Relaxed point defects in TeO2 (P212121)

Each is one defect in a periodic cell, named by the atoms that it adds and removes. Nearby atoms may have rearranged, and its site needn't be the most stable one. Unless it was free, the lattice is the bulk crystal's, which may come from another functional.

One interstitial Cl atom (ClO32Te16, charge +1), loosely relaxed in HSE06:
49
Lattice="0 -9.7633 0 0 -4.8816 8.7853 -8.8658 -4.8816 0" pbc="T T T"
O -7.701 -11.763 0.098
O -3.22 -1.922 0.117
O -3.183 -6.562 0.336
O -7.666 -6.665 0.426
Te -4.939 -12.262 0.564
Te -0.54 -7.239 0.849
Te -4.902 -7.098 0.92
Te -0.55 -2.256 0.961
Cl -6.41 -9.869 1.849
O -8.159 -13.406 1.996
O -3.8 -3.538 2.001
O -5.188 -10.99 2.056
O -8.286 -8.563 2.097
O -3.658 -8.424 2.127
O -0.75 -6.133 2.335
O -5.184 -6.036 2.411
O -0.775 -10.955 2.462
Te -8.354 -14.465 3.508
Te -4.011 -4.635 3.496
Te -8.565 -9.697 3.571
Te -3.65 -9.426 3.683
O -5.744 -13.877 4.03
O -1.226 -9.014 4.079
O -1.398 -4.194 4.08
O -5.432 -9.227 4.314
O -7.924 -12.909 4.779
O -3.545 -12.829 4.782
O -7.891 -8.189 4.778
O -3.304 -7.943 4.865
Te -1.799 -12.345 5.32
Te -6.185 -7.599 5.3
Te -6.192 -12.363 5.353
Te -1.524 -7.419 5.376
O -7.474 -15.857 6.176
O -2.926 -10.864 6.336
O -2.786 -6.017 6.301
O -7.443 -11.03 6.453
O -5.964 -13.467 6.82
O -1.594 -13.349 6.873
O -6.015 -8.525 6.899
O -1.362 -8.489 6.872
Te -7.196 -14.956 7.763
Te -2.727 -14.813 7.869
Te -2.651 -9.891 7.893
Te -7.212 -9.971 7.955
O -5.438 -15.631 8.117
O -0.947 -10.499 8.407
O -5.45 -10.452 8.477
O -1.018 -5.535 8.521

One interstitial Cl atom (ClO32Te16, atomic moments summing to 0.8 μB), loosely relaxed in HSE06:
49
Lattice="0 -9.7633 0 0 -4.8816 8.7853 -8.8658 -4.8816 0" pbc="T T T"
O -7.868 -11.802 0.155
O -3.234 -6.551 0.299
O -7.676 -6.683 0.419
Te -4.711 -11.822 0.897
Te -0.716 -7.234 0.9
Te -0.53 -2.362 0.922
Te -4.899 -7.071 0.996
O -3.997 -10.266 1.576
O -8.438 -13.568 1.944
O -8.259 -8.658 1.951
O -3.72 -3.408 2.086
O -5.243 -5.756 2.259
O -3.518 -7.9 2.396
O -0.776 -6.158 2.421
O -0.808 -11.144 2.474
Cl -6.39 -11.503 2.651
Te -8.476 -14.603 3.469
Te -8.517 -9.641 3.505
Te -3.849 -9.339 3.54
Te -3.971 -4.639 3.526
O -5.665 -8.868 3.873
O -1.364 -4.16 4.025
O -1.324 -9.218 4.109
O -5.677 -14.074 4.248
O -7.971 -8.011 4.642
O -7.975 -13.074 4.802
O -3.519 -12.893 4.826
O -3.425 -8.098 5.053
Te -1.77 -12.344 5.32
Te -6.275 -7.503 5.279
Te -1.623 -7.54 5.314
Te -6.286 -12.503 5.441
O -2.672 -5.934 6.138
O -7.623 -15.905 6.308
O -2.924 -10.928 6.333
O -7.59 -11.095 6.429
O -6.091 -8.688 6.686
O -1.536 -13.35 6.875
O -1.381 -8.524 6.871
O -6.134 -13.552 6.958
Te -2.699 -14.871 7.795
Te -2.741 -9.864 7.837
Te -7.383 -15.007 7.903
Te -7.228 -10.015 7.897
O -5.606 -15.65 8.253
O -5.48 -10.6 8.323
O -1.057 -10.441 8.488
O -3.253 -7.011 8.478
O -1.032 -5.57 8.53

One interstitial Cl atom (ClO32Te16, charge -1), loosely relaxed in HSE06:
49
Lattice="0 -9.7633 0 0 -4.8816 8.7853 -8.8658 -4.8816 0" pbc="T T T"
O -7.851 -11.774 0.15
O -3.247 -6.548 0.292
O -7.689 -6.688 0.404
Te -4.78 -11.969 0.841
Te -0.691 -7.212 0.894
Te -0.541 -2.367 0.934
Te -4.916 -7.077 0.978
O -4.014 -10.419 1.572
O -8.419 -13.564 1.941
O -8.262 -8.658 1.96
O -3.617 -3.457 2.165
O -3.522 -7.994 2.311
O -5.229 -5.802 2.276
O -0.773 -6.151 2.428
O -0.787 -11.146 2.485
Cl -6.416 -11.424 2.749
Te -8.462 -14.592 3.471
Te -8.516 -9.626 3.529
Te -3.899 -9.396 3.482
Te -3.917 -4.645 3.57
O -5.681 -8.822 3.836
O -1.368 -4.129 4.036
O -1.32 -9.227 4.092
O -5.665 -14.047 4.231
O -7.966 -7.949 4.621
O -7.978 -13.07 4.805
O -3.52 -12.933 4.914
O -3.44 -8.105 4.99
Te -6.271 -7.464 5.273
Te -1.652 -7.548 5.289
Te -6.272 -12.484 5.392
Te -1.77 -12.345 5.368
O -2.647 -5.934 6.148
O -7.59 -15.872 6.306
O -7.613 -11.057 6.412
O -2.942 -10.911 6.351
O -6.109 -8.667 6.67
O -1.404 -8.532 6.847
O -6.143 -13.503 6.935
O -1.51 -13.336 6.911
Te -2.743 -14.944 7.845
Te -7.315 -14.964 7.9
Te -7.247 -10.003 7.89
Te -2.75 -9.85 7.856
O -5.571 -15.591 8.237
O -5.498 -10.588 8.315
O -3.251 -7.029 8.442
O -1.065 -10.415 8.503
O -1.048 -5.572 8.572
